Relaxed surfaces of Y2PtMgW2O12 (P21)

Miller indices refer to the conventional cell with roughly a = 5.2 Å, b = 7.4 Å, c = 11.1 Å, beta = 90.4°. A slab's termination, or an adsorbate's site, needn't be the most stable one. Unless it was free, the lattice is the bulk crystal's, which may come from another functional.

A (103) slab with H2O added as an adsorbate (H2Mg6O73Pt6W12Y12), relaxed in r2SCAN with the first 34 atoms held:
111
Lattice="7.3673 0 0 0 19.0844 0 0 0 24.3624" pbc="T T F"
O 0.866 2.381 6.508
O 6.673 10.618 6.556
O 4.136 18.558 6.936
O 3.848 5.248 7.05
O 7.035 5.255 7.014
O 1.888 17.15 6.991
O 5.131 7.652 7.102
Y 1.542 4.324 7.314
O 1.877 6.847 7.315
O 7.092 18.853 7.301
O 3.505 15.07 7.433
O 0.212 14.928 7.481
O 5.685 2.061 7.645
Mg 7.172 7.116 7.557
Pt 0.023 16.917 7.564
W 3.573 17.045 7.665
W 3.658 6.92 7.799
O 1.756 11.168 7.829
Y 1.869 13.592 7.814
O 5.483 16.498 7.844
W 0.162 1.429 7.903
Mg 3.939 1.163 8.008
W 7.198 10.546 8.185
Y 5.627 4.176 8.266
O 1.948 0.897 8.355
Y 5.566 14.382 8.376
Pt 3.586 10.641 8.482
O 7.015 12.53 8.55
O 0.373 8.852 8.554
O 3.949 12.63 8.574
O 3.137 8.705 8.661
O 0.359 3.323 8.831
O 3.341 3.362 8.88
O 5.474 10.229 9.005
O 4.089 6.198 9.432
O 0.667 17.102 9.391
O 3.294 17.412 9.371
O 6.818 6.29 9.507
O 7.153 0.952 9.824
O 4.084 1.067 10.037
O 1.843 13.2 9.997
O 4.138 14.626 10.267
O 6.817 14.691 10.33
Y 1.905 0.02 10.414
O 0.291 10.781 10.37
O 3.365 10.899 10.396
O 5.459 3.4 10.459
Y 1.833 9.092 10.516
Pt 7.349 12.77 10.512
W 3.661 2.866 10.617
Mg 0.058 2.765 10.707
W 3.634 12.975 10.681
O 5.667 16.999 10.78
O 1.745 6.841 10.879
O 5.435 12.364 11.002
O 1.982 2.205 11.077
W 7.296 6.222 11.201
W 7.345 16.336 11.244
Mg 3.742 16.44 11.156
Y 5.526 10.107 11.335
Y 5.591 0.099 11.449
Pt 3.664 6.43 11.359
O 1.776 15.808 11.404
O 3.136 4.509 11.528
O 7.06 8.31 11.456
O 3.972 8.42 11.505
O 0.451 4.574 11.604
O 0.4 18.135 11.824
O 5.524 6.016 11.895
O 3.472 18.25 12.039
O 3.137 12.918 12.367
O 0.407 13.016 12.433
O 6.977 1.794 12.494
O 4.345 2.076 12.461
O 1.8 8.993 12.894
O 7.023 15.835 12.979
O 4.046 15.881 13.03
O 6.824 10.511 13.187
O 0.263 6.582 13.303
O 3.331 6.676 13.312
O 4.055 10.367 13.296
Pt 7.27 8.574 13.368
Y 1.884 4.821 13.478
O 5.637 18.308 13.511
W 3.526 8.669 13.65
Y 1.945 15.031 13.6
Mg 0.265 18.054 13.859
O 1.803 2.696 13.989
O 5.446 8.079 13.967
W 3.853 17.772 13.958
W 7.345 12.285 14.064
W 7.258 2.164 14.2
Y 5.557 5.626 14.153
O 2.004 17.143 14.22
Pt 3.706 2.281 14.284
Mg 3.491 12.097 14.301
O 3.881 4.259 14.379
O 7.211 4.127 14.462
Y 5.231 14.881 14.545
O 3.41 0.346 14.561
O 5.567 12.355 14.555
O 1.45 11.546 14.76
O 0.172 13.955 14.815
O 0.453 0.656 14.94
O 5.57 2.058 14.868
O 3.355 13.952 14.85
O 3.135 8.51 15.333
O 4.555 16.821 15.355
H 4.243 7.31 16.11
O 4.823 6.525 16.247
H 4.353 5.95 16.859

A (103) slab with H2O added as an adsorbate (H2Mg6O73Pt6W12Y12), relaxed in r2SCAN with the first 34 atoms held:
111
Lattice="7.3673 0 0 0 19.0844 0 0 0 24.3624" pbc="T T F"
O 0.866 2.381 6.508
O 6.673 10.618 6.556
O 4.136 18.558 6.936
O 3.848 5.248 7.05
O 7.035 5.255 7.014
O 1.888 17.15 6.991
O 5.131 7.652 7.102
Y 1.542 4.324 7.314
O 1.877 6.847 7.315
O 7.092 18.853 7.301
O 3.505 15.07 7.433
O 0.212 14.928 7.481
O 5.685 2.061 7.645
Mg 7.172 7.116 7.557
Pt 0.023 16.917 7.564
W 3.573 17.045 7.665
W 3.658 6.92 7.799
O 1.756 11.168 7.829
Y 1.869 13.592 7.814
O 5.483 16.498 7.844
W 0.162 1.429 7.903
Mg 3.939 1.163 8.008
W 7.198 10.546 8.185
Y 5.627 4.176 8.266
O 1.948 0.897 8.355
Y 5.566 14.382 8.376
Pt 3.586 10.641 8.482
O 7.015 12.53 8.55
O 0.373 8.852 8.554
O 3.949 12.63 8.574
O 3.137 8.705 8.661
O 0.359 3.323 8.831
O 3.341 3.362 8.88
O 5.474 10.229 9.005
O 4.09 6.202 9.431
O 0.666 17.099 9.39
O 3.293 17.411 9.371
O 6.816 6.298 9.491
O 7.148 0.947 9.827
O 4.085 1.059 10.031
O 1.843 13.204 9.998
O 4.141 14.627 10.266
O 6.822 14.697 10.326
Y 1.906 0.033 10.41
O 5.468 3.414 10.442
O 0.288 10.784 10.373
O 3.364 10.906 10.392
Y 1.833 9.104 10.517
Pt 7.348 12.773 10.51
W 3.677 2.857 10.641
Mg 0.057 2.767 10.701
W 3.634 12.977 10.68
O 5.67 17.01 10.784
O 1.741 6.846 10.862
O 5.435 12.365 11.004
O 1.972 2.209 11.056
Mg 3.743 16.441 11.142
W 7.31 6.232 11.176
W 7.344 16.342 11.248
Pt 3.656 6.444 11.345
Y 5.517 10.103 11.343
Y 5.587 0.119 11.442
O 1.779 15.815 11.411
O 3.119 4.531 11.511
O 7.044 8.304 11.47
O 3.968 8.435 11.497
O 0.439 4.581 11.596
O 0.407 18.138 11.838
O 5.517 6.014 11.856
O 3.49 18.247 12.037
O 3.138 12.914 12.366
O 0.413 13.007 12.432
O 6.959 1.781 12.504
O 4.31 2.17 12.455
O 1.784 8.973 12.862
O 7.012 15.809 12.968
O 4.05 15.889 13.024
O 6.82 10.498 13.21
O 0.252 6.567 13.295
O 3.331 6.677 13.312
O 4.056 10.356 13.314
Pt 7.263 8.557 13.386
Y 1.893 4.824 13.463
O 5.656 18.327 13.531
Y 1.935 15.032 13.6
W 3.506 8.665 13.678
O 1.778 2.698 13.906
W 3.877 17.749 13.937
Mg 0.306 18.125 13.87
Y 5.522 5.62 14.029
O 5.434 8.035 14.039
W 7.347 12.277 14.059
W 7.233 2.191 14.201
O 2.009 17.144 14.228
Pt 3.674 2.27 14.313
Mg 3.491 12.094 14.303
O 7.169 4.122 14.44
O 3.886 4.27 14.361
O 3.388 0.32 14.533
O 5.562 12.366 14.541
Y 5.242 14.865 14.536
O 1.455 11.551 14.758
O 0.171 13.95 14.816
O 3.355 13.956 14.842
O 5.552 2.023 14.89
O 0.506 0.729 15.021
O 2.987 8.589 15.309
O 4.574 16.809 15.349
H 2.241 1.479 16.137
O 2.937 2.148 16.325
H 3.636 1.648 16.773

A (103) slab with H2O added as an adsorbate (H2Mg6O73Pt6W12Y12), relaxed in r2SCAN with the first 34 atoms held:
111
Lattice="7.3673 0 0 0 19.0844 0 0 0 24.3624" pbc="T T F"
O 0.866 2.381 6.508
O 6.673 10.618 6.556
O 4.136 18.558 6.936
O 3.848 5.248 7.05
O 7.035 5.255 7.014
O 1.888 17.15 6.991
O 5.131 7.652 7.102
Y 1.542 4.324 7.314
O 1.877 6.847 7.315
O 7.092 18.853 7.301
O 3.505 15.07 7.433
O 0.212 14.928 7.481
O 5.685 2.061 7.645
Mg 7.172 7.116 7.557
Pt 0.023 16.917 7.564
W 3.573 17.045 7.665
W 3.658 6.92 7.799
O 1.756 11.168 7.829
Y 1.869 13.592 7.814
O 5.483 16.498 7.844
W 0.162 1.429 7.903
Mg 3.939 1.163 8.008
W 7.198 10.546 8.185
Y 5.627 4.176 8.266
O 1.948 0.897 8.355
Y 5.566 14.382 8.376
Pt 3.586 10.641 8.482
O 7.015 12.53 8.55
O 0.373 8.852 8.554
O 3.949 12.63 8.574
O 3.137 8.705 8.661
O 0.359 3.323 8.831
O 3.341 3.362 8.88
O 5.474 10.229 9.005
O 4.09 6.191 9.43
O 0.654 17.122 9.392
O 3.29 17.411 9.37
O 6.82 6.292 9.493
O 7.15 0.949 9.829
O 4.082 1.065 10.044
O 1.846 13.2 9.997
O 4.141 14.626 10.266
O 6.828 14.695 10.306
Y 1.885 0.015 10.417
O 0.289 10.78 10.373
O 3.367 10.903 10.394
O 5.456 3.398 10.461
Y 1.836 9.103 10.518
Pt 7.351 12.773 10.508
W 3.658 2.862 10.618
Mg 0.054 2.764 10.707
W 3.638 12.975 10.682
O 5.66 17.002 10.784
O 1.752 6.84 10.859
O 5.438 12.364 11.002
O 1.978 2.204 11.079
W 7.319 6.23 11.179
Mg 3.744 16.435 11.152
Y 5.523 10.103 11.343
W 7.343 16.34 11.251
Pt 3.665 6.434 11.351
O 1.777 15.811 11.403
Y 5.593 0.095 11.457
O 3.135 4.509 11.537
O 7.051 8.3 11.47
O 3.974 8.423 11.492
O 0.454 4.579 11.595
O 5.527 6.005 11.864
O 0.382 18.118 11.865
O 3.443 18.253 12.023
O 3.145 12.924 12.371
O 0.426 13.001 12.428
O 6.973 1.792 12.491
O 4.341 2.086 12.472
O 1.794 8.977 12.858
O 6.995 15.762 12.945
O 4.049 15.9 13.04
O 6.823 10.493 13.21
O 0.266 6.571 13.289
O 3.334 6.678 13.312
O 4.067 10.355 13.309
Pt 7.273 8.561 13.382
Y 1.875 4.834 13.487
O 5.584 18.297 13.521
Y 1.966 15.005 13.592
W 3.515 8.664 13.675
W 3.779 17.803 13.926
O 1.788 2.723 14.02
Y 5.549 5.619 14.046
O 5.445 8.037 14.035
Mg 0.174 17.963 13.982
W 0.002 12.277 14.059
W 7.247 2.161 14.198
O 1.986 17.136 14.181
Pt 3.693 2.309 14.292
Mg 3.527 12.105 14.307
O 7.176 4.135 14.433
O 3.888 4.29 14.396
O 3.358 0.378 14.521
O 5.59 12.373 14.548
Y 5.278 14.926 14.552
O 1.482 11.54 14.744
O 0.218 13.935 14.819
O 0.443 0.661 14.946
O 5.558 2.056 14.868
O 3.399 13.97 14.85
O 2.997 8.586 15.306
O 4.427 16.87 15.403
O 6.866 16.888 15.676
H 5.898 17.15 15.828
H 0.016 16.971 16.481

A (103) slab with H2O added as an adsorbate (H2Mg6O73Pt6W12Y12), relaxed in r2SCAN with the first 34 atoms held:
111
Lattice="7.3673 0 0 0 19.0844 0 0 0 24.3624" pbc="T T F"
O 0.866 2.381 6.508
O 6.673 10.618 6.556
O 4.136 18.558 6.936
O 3.848 5.248 7.05
O 7.035 5.255 7.014
O 1.888 17.15 6.991
O 5.131 7.652 7.102
Y 1.542 4.324 7.314
O 1.877 6.847 7.315
O 7.092 18.853 7.301
O 3.505 15.07 7.433
O 0.212 14.928 7.481
O 5.685 2.061 7.645
Mg 7.172 7.116 7.557
Pt 0.023 16.917 7.564
W 3.573 17.045 7.665
W 3.658 6.92 7.799
O 1.756 11.168 7.829
Y 1.869 13.592 7.814
O 5.483 16.498 7.844
W 0.162 1.429 7.903
Mg 3.939 1.163 8.008
W 7.198 10.546 8.185
Y 5.627 4.176 8.266
O 1.948 0.897 8.355
Y 5.566 14.382 8.376
Pt 3.586 10.641 8.482
O 7.015 12.53 8.55
O 0.373 8.852 8.554
O 3.949 12.63 8.574
O 3.137 8.705 8.661
O 0.359 3.323 8.831
O 3.341 3.362 8.88
O 5.474 10.229 9.005
O 4.096 6.193 9.427
O 0.657 17.106 9.394
O 3.289 17.411 9.371
O 6.816 6.275 9.493
O 7.153 0.96 9.828
O 4.076 1.064 10.04
O 1.845 13.202 9.996
O 4.139 14.618 10.275
O 6.814 14.693 10.331
Y 1.898 0.028 10.414
O 0.291 10.783 10.368
O 3.369 10.892 10.391
O 5.458 3.389 10.461
Y 1.822 9.095 10.535
Pt 7.351 12.772 10.511
W 3.66 2.869 10.618
Mg 0.063 2.788 10.714
W 3.639 12.963 10.677
O 5.655 17.005 10.782
O 1.759 6.845 10.853
O 5.439 12.355 11.005
O 1.98 2.209 11.086
W 7.308 6.272 11.178
W 7.332 16.344 11.24
Mg 3.732 16.44 11.153
Pt 3.668 6.427 11.349
Y 5.555 10.074 11.328
Y 5.587 0.113 11.449
O 1.764 15.811 11.402
O 3.134 4.511 11.522
O 7.02 8.273 11.487
O 3.973 8.42 11.516
O 0.448 4.615 11.621
O 0.39 18.139 11.825
O 5.526 5.978 11.872
O 3.459 18.252 12.042
O 3.126 12.881 12.361
O 0.413 13.034 12.437
O 6.983 1.798 12.495
O 4.348 2.09 12.471
O 1.843 8.991 12.857
O 7.011 15.838 12.979
O 4.022 15.878 13.027
O 6.857 10.529 13.178
O 0.301 6.591 13.338
O 3.337 6.66 13.302
O 4.078 10.347 13.328
Pt 7.358 8.59 13.425
Y 1.877 4.832 13.482
O 5.621 18.307 13.51
Y 1.92 15.043 13.588
W 3.616 8.628 13.67
Mg 0.245 18.054 13.857
O 1.801 2.712 14.024
Y 5.578 5.609 14.049
O 5.444 8.043 13.986
W 7.296 12.3 14.049
W 3.832 17.789 13.955
W 7.261 2.163 14.203
O 1.987 17.151 14.215
Pt 3.709 2.297 14.298
Mg 3.459 12.09 14.271
O 7.193 4.131 14.447
O 3.906 4.279 14.375
O 5.525 12.385 14.491
Y 5.193 14.895 14.542
O 3.402 0.359 14.563
O 1.347 11.486 14.847
O 3.317 13.938 14.837
O 0.153 13.951 14.822
O 0.451 0.648 14.934
O 5.573 2.056 14.869
O 2.99 8.506 15.293
H 0.755 10.009 15.294
O 0.487 9.035 15.372
O 4.527 16.826 15.352
H 1.397 8.64 15.518

A (103) slab with H2O added as an adsorbate (H2Mg6O73Pt6W12Y12), relaxed in r2SCAN with the first 34 atoms held:
111
Lattice="7.3673 0 0 0 19.0844 0 0 0 24.3624" pbc="T T F"
O 0.866 2.381 6.508
O 6.673 10.618 6.556
O 4.136 18.558 6.936
O 3.848 5.248 7.05
O 7.035 5.255 7.014
O 1.888 17.15 6.991
O 5.131 7.652 7.102
Y 1.542 4.324 7.314
O 1.877 6.847 7.315
O 7.092 18.853 7.301
O 3.505 15.07 7.433
O 0.212 14.928 7.481
O 5.685 2.061 7.645
Mg 7.172 7.116 7.557
Pt 0.023 16.917 7.564
W 3.573 17.045 7.665
W 3.658 6.92 7.799
O 1.756 11.168 7.829
Y 1.869 13.592 7.814
O 5.483 16.498 7.844
W 0.162 1.429 7.903
Mg 3.939 1.163 8.008
W 7.198 10.546 8.185
Y 5.627 4.176 8.266
O 1.948 0.897 8.355
Y 5.566 14.382 8.376
Pt 3.586 10.641 8.482
O 7.015 12.53 8.55
O 0.373 8.852 8.554
O 3.949 12.63 8.574
O 3.137 8.705 8.661
O 0.359 3.323 8.831
O 3.341 3.362 8.88
O 5.474 10.229 9.005
O 4.096 6.191 9.428
O 0.65 17.099 9.4
O 3.288 17.41 9.372
O 6.815 6.252 9.479
O 7.155 0.961 9.831
O 4.075 1.064 10.041
O 1.842 13.207 9.989
O 4.141 14.617 10.275
O 6.811 14.702 10.324
Y 1.898 0.039 10.414
O 0.287 10.791 10.384
O 3.369 10.896 10.39
O 5.459 3.387 10.46
Y 1.825 9.085 10.55
Pt 7.345 12.779 10.499
W 3.659 2.878 10.62
Mg 0.067 2.805 10.719
W 3.641 12.96 10.672
O 1.769 6.845 10.847
O 5.655 17.004 10.804
O 5.438 12.347 11.004
O 1.979 2.212 11.08
W 7.305 6.291 11.164
Mg 3.729 16.445 11.152
Pt 3.677 6.435 11.349
Y 5.565 10.041 11.326
W 7.333 16.344 11.253
Y 5.59 0.13 11.449
O 7.042 8.275 11.435
O 1.764 15.809 11.412
O 3.147 4.511 11.53
O 3.982 8.422 11.476
O 0.455 4.634 11.624
O 0.393 18.132 11.836
O 5.534 5.987 11.873
O 3.457 18.258 12.046
O 3.102 12.895 12.349
O 0.4 13.07 12.422
O 6.988 1.807 12.498
O 4.338 2.066 12.466
O 1.864 8.991 12.885
O 7.016 15.801 12.994
O 4.018 15.892 13.028
O 0.305 6.598 13.336
O 3.349 6.683 13.31
O 4.134 10.358 13.294
O 6.936 10.534 13.281
Pt 0.003 8.576 13.449
Y 1.878 4.862 13.48
O 5.626 18.316 13.515
Y 1.943 15.062 13.603
W 3.626 8.646 13.684
Mg 0.256 18.1 13.869
O 1.809 2.737 14.008
O 5.458 8.038 13.962
W 7.279 12.297 13.98
W 3.828 17.824 13.954
Y 5.593 5.652 14.062
W 7.267 2.193 14.204
Mg 3.492 12.108 14.218
O 1.984 17.17 14.221
Pt 3.716 2.33 14.29
O 5.52 12.509 14.292
O 3.916 4.303 14.373
O 7.202 4.15 14.453
Y 5.194 14.946 14.531
O 3.404 0.388 14.558
O 1.51 11.455 14.797
O 3.35 13.95 14.835
O 5.578 2.081 14.862
O 0.292 13.822 14.891
O 0.46 0.685 14.952
H 1.294 10.516 15.027
O 3.079 8.597 15.32
O 0.363 8.953 15.352
O 4.513 16.854 15.355
H 1.217 8.541 15.563

A (103) slab with NH3 added as an adsorbate (H3Mg6NO72Pt6W12Y12), relaxed in r2SCAN with the first 34 atoms held:
112
Lattice="7.3673 0 0 0 19.0844 0 0 0 24.3624" pbc="T T F"
O 0.866 2.381 6.508
O 6.673 10.618 6.556
O 4.136 18.558 6.936
O 3.848 5.248 7.05
O 7.035 5.255 7.014
O 1.888 17.15 6.991
O 5.131 7.652 7.102
Y 1.542 4.324 7.314
O 1.877 6.847 7.315
O 7.092 18.853 7.301
O 3.505 15.07 7.433
O 0.212 14.928 7.481
O 5.685 2.061 7.645
Mg 7.172 7.116 7.557
Pt 0.023 16.917 7.564
W 3.573 17.045 7.665
W 3.658 6.92 7.799
O 1.756 11.168 7.829
Y 1.869 13.592 7.814
O 5.483 16.498 7.844
W 0.162 1.429 7.903
Mg 3.939 1.163 8.008
W 7.198 10.546 8.185
Y 5.627 4.176 8.266
O 1.948 0.897 8.355
Y 5.566 14.382 8.376
Pt 3.586 10.641 8.482
O 7.015 12.53 8.55
O 0.373 8.852 8.554
O 3.949 12.63 8.574
O 3.137 8.705 8.661
O 0.359 3.323 8.831
O 3.341 3.362 8.88
O 5.474 10.229 9.005
O 4.096 6.205 9.43
O 0.663 17.101 9.39
O 3.29 17.41 9.371
O 6.821 6.301 9.485
O 7.145 0.948 9.827
O 4.085 1.052 10.024
O 1.843 13.204 9.998
O 4.14 14.628 10.267
O 6.818 14.697 10.332
Y 1.903 0.043 10.409
O 5.472 3.425 10.437
O 0.288 10.784 10.373
O 3.365 10.906 10.391
Y 1.835 9.105 10.516
Pt 7.348 12.773 10.511
Mg 0.057 2.771 10.693
W 3.689 2.843 10.654
W 3.634 12.977 10.679
O 5.667 17.011 10.784
O 1.746 6.847 10.858
O 1.964 2.219 11.049
O 5.435 12.366 11.004
Mg 3.739 16.444 11.143
W 7.314 6.236 11.169
W 7.343 16.347 11.243
Pt 3.66 6.445 11.341
Y 5.52 10.104 11.343
Y 5.581 0.124 11.443
O 1.775 15.811 11.407
O 3.129 4.533 11.521
O 7.048 8.304 11.468
O 3.972 8.437 11.5
O 0.441 4.584 11.591
O 5.521 6.016 11.848
O 0.406 18.142 11.831
O 3.482 18.248 12.042
O 4.273 2.167 12.444
O 3.137 12.909 12.366
O 0.408 13.008 12.434
O 6.956 1.795 12.502
O 1.787 8.971 12.864
O 7.02 15.834 12.977
O 4.047 15.887 13.022
O 6.822 10.495 13.211
O 0.258 6.565 13.292
O 3.334 6.671 13.309
O 4.058 10.351 13.322
Y 1.896 4.821 13.444
Pt 7.265 8.554 13.385
O 5.648 18.324 13.52
Y 1.936 15.031 13.596
W 3.507 8.659 13.676
W 3.87 17.756 13.942
Mg 0.287 18.081 13.857
O 1.787 2.704 13.978
Y 5.528 5.616 14.013
O 5.439 8.027 14.041
W 7.345 12.277 14.062
W 7.248 2.179 14.199
O 2.009 17.141 14.23
Mg 3.489 12.093 14.301
Pt 3.694 2.277 14.364
O 7.173 4.126 14.44
O 3.875 4.288 14.432
O 5.563 12.361 14.548
Y 5.24 14.868 14.53
O 3.405 0.322 14.555
O 1.454 11.551 14.761
O 0.169 13.95 14.816
O 3.354 13.955 14.841
O 5.576 2.035 14.92
O 0.483 0.692 14.985
O 2.991 8.569 15.31
O 4.578 16.808 15.347
N 3.153 2.226 16.347
H 2.366 1.577 16.388
H 2.898 3.138 16.709
H 3.934 1.844 16.873

A (103) slab with NH3 added as an adsorbate (H3Mg6NO72Pt6W12Y12), relaxed in r2SCAN with the first 34 atoms held:
112
Lattice="7.3673 0 0 0 19.0844 0 0 0 24.3624" pbc="T T F"
O 0.866 2.381 6.508
O 6.673 10.618 6.556
O 4.136 18.558 6.936
O 3.848 5.248 7.05
O 7.035 5.255 7.014
O 1.888 17.15 6.991
O 5.131 7.652 7.102
Y 1.542 4.324 7.314
O 1.877 6.847 7.315
O 7.092 18.853 7.301
O 3.505 15.07 7.433
O 0.212 14.928 7.481
O 5.685 2.061 7.645
Mg 7.172 7.116 7.557
Pt 0.023 16.917 7.564
W 3.573 17.045 7.665
W 3.658 6.92 7.799
O 1.756 11.168 7.829
Y 1.869 13.592 7.814
O 5.483 16.498 7.844
W 0.162 1.429 7.903
Mg 3.939 1.163 8.008
W 7.198 10.546 8.185
Y 5.627 4.176 8.266
O 1.948 0.897 8.355
Y 5.566 14.382 8.376
Pt 3.586 10.641 8.482
O 7.015 12.53 8.55
O 0.373 8.852 8.554
O 3.949 12.63 8.574
O 3.137 8.705 8.661
O 0.359 3.323 8.831
O 3.341 3.362 8.88
O 5.474 10.229 9.005
O 4.095 6.192 9.429
O 0.648 17.103 9.4
O 3.287 17.41 9.371
O 6.819 6.237 9.473
O 7.155 0.963 9.831
O 4.073 1.066 10.043
O 1.844 13.205 9.989
O 4.14 14.616 10.274
O 6.811 14.7 10.323
Y 1.897 0.039 10.414
O 0.291 10.792 10.382
O 3.367 10.895 10.39
O 5.459 3.388 10.463
Pt 7.347 12.778 10.5
W 3.659 2.878 10.62
Y 1.824 9.086 10.552
Mg 0.069 2.809 10.72
W 3.643 12.958 10.672
O 5.652 17.005 10.8
O 1.771 6.848 10.852
O 5.439 12.347 11.003
O 1.979 2.214 11.083
W 7.304 6.303 11.157
W 7.33 16.345 11.249
Mg 3.727 16.444 11.15
Y 5.567 10.037 11.326
Y 5.59 0.128 11.449
Pt 3.675 6.437 11.35
O 7.047 8.272 11.411
O 1.763 15.81 11.411
O 3.146 4.513 11.532
O 3.982 8.422 11.481
O 0.452 4.643 11.629
O 0.392 18.133 11.834
O 5.534 5.994 11.863
O 3.455 18.255 12.045
O 3.104 12.891 12.351
O 0.407 13.065 12.424
O 6.988 1.806 12.498
O 4.337 2.066 12.467
O 1.859 8.991 12.91
O 7.012 15.804 12.989
O 4.016 15.885 13.025
O 3.35 6.682 13.314
O 4.133 10.354 13.303
O 6.909 10.541 13.26
O 0.297 6.599 13.356
Y 1.868 4.861 13.477
Pt 7.355 8.579 13.467
O 5.623 18.313 13.513
Y 1.936 15.061 13.598
W 3.605 8.649 13.692
Mg 0.252 18.092 13.867
O 1.8 2.737 14.017
Y 5.581 5.635 14.038
O 5.461 8.023 13.988
W 7.276 12.301 13.986
W 3.825 17.819 13.952
W 7.26 2.187 14.205
Mg 3.475 12.1 14.223
O 1.982 17.164 14.22
Pt 3.707 2.325 14.29
O 5.515 12.492 14.318
O 3.902 4.298 14.379
O 7.193 4.147 14.459
Y 5.191 14.939 14.528
O 3.396 0.382 14.554
O 1.458 11.454 14.826
O 3.339 13.943 14.835
O 5.569 2.074 14.86
O 0.256 13.85 14.878
O 0.453 0.679 14.953
H 1.177 10.513 15.113
O 3.138 8.597 15.347
N 0.374 9.032 15.376
O 4.514 16.847 15.353
H 1.06 8.382 15.749
H 6.879 8.903 15.9

A (103) slab with NH3 added as an adsorbate (H3Mg6NO72Pt6W12Y12), relaxed in r2SCAN with the first 34 atoms held:
112
Lattice="7.3673 0 0 0 19.0844 0 0 0 24.3624" pbc="T T F"
O 0.866 2.381 6.508
O 6.673 10.618 6.556
O 4.136 18.558 6.936
O 3.848 5.248 7.05
O 7.035 5.255 7.014
O 1.888 17.15 6.991
O 5.131 7.652 7.102
Y 1.542 4.324 7.314
O 1.877 6.847 7.315
O 7.092 18.853 7.301
O 3.505 15.07 7.433
O 0.212 14.928 7.481
O 5.685 2.061 7.645
Mg 7.172 7.116 7.557
Pt 0.023 16.917 7.564
W 3.573 17.045 7.665
W 3.658 6.92 7.799
O 1.756 11.168 7.829
Y 1.869 13.592 7.814
O 5.483 16.498 7.844
W 0.162 1.429 7.903
Mg 3.939 1.163 8.008
W 7.198 10.546 8.185
Y 5.627 4.176 8.266
O 1.948 0.897 8.355
Y 5.566 14.382 8.376
Pt 3.586 10.641 8.482
O 7.015 12.53 8.55
O 0.373 8.852 8.554
O 3.949 12.63 8.574
O 3.137 8.705 8.661
O 0.359 3.323 8.831
O 3.341 3.362 8.88
O 5.474 10.229 9.005
O 4.092 6.194 9.429
O 0.661 17.105 9.392
O 3.29 17.411 9.371
O 6.815 6.265 9.481
O 7.154 0.961 9.828
O 4.075 1.065 10.04
O 1.847 13.202 9.997
O 4.142 14.617 10.276
O 6.816 14.693 10.332
Y 1.9 0.029 10.414
O 0.292 10.784 10.371
O 3.368 10.893 10.39
O 5.457 3.388 10.463
Y 1.82 9.096 10.541
Pt 7.351 12.771 10.51
W 3.658 2.87 10.618
Mg 0.063 2.791 10.715
W 3.641 12.961 10.677
O 5.659 17.005 10.779
O 1.755 6.848 10.854
O 5.441 12.35 11.005
O 1.98 2.209 11.09
W 7.301 6.284 11.165
W 7.337 16.343 11.237
Mg 3.736 16.44 11.15
Pt 3.661 6.434 11.348
Y 5.557 10.064 11.336
Y 5.588 0.112 11.445
O 1.769 15.81 11.401
O 3.131 4.513 11.519
O 7.029 8.271 11.471
O 3.969 8.422 11.513
O 0.439 4.624 11.617
O 0.394 18.139 11.823
O 5.521 5.986 11.854
O 3.463 18.252 12.041
O 3.133 12.88 12.363
O 0.411 13.027 12.433
O 6.979 1.795 12.496
O 4.351 2.105 12.475
O 1.827 8.98 12.89
O 7.016 15.845 12.978
O 4.032 15.881 13.024
O 6.859 10.521 13.197
O 3.327 6.661 13.307
O 4.088 10.337 13.338
O 0.285 6.576 13.352
Pt 7.331 8.568 13.448
Y 1.864 4.823 13.47
O 5.625 18.31 13.507
Y 1.932 15.039 13.587
W 3.577 8.631 13.689
Mg 0.249 18.046 13.852
O 1.792 2.704 14.026
Y 5.559 5.585 14.015
O 5.436 8.008 14.019
W 3.839 17.784 13.952
W 7.319 12.297 14.053
W 7.251 2.153 14.206
O 1.994 17.145 14.216
Pt 3.698 2.289 14.3
Mg 3.483 12.094 14.274
O 3.884 4.273 14.381
O 7.184 4.12 14.452
O 5.552 12.366 14.543
Y 5.213 14.897 14.537
O 3.399 0.352 14.563
O 1.396 11.533 14.829
O 3.34 13.943 14.837
O 0.157 13.962 14.812
O 0.445 0.64 14.938
O 5.564 2.047 14.873
O 3.033 8.536 15.33
N 0.345 8.958 15.407
H 0.743 9.914 15.423
O 4.54 16.824 15.351
H 1.069 8.348 15.785
H 6.853 8.913 15.948
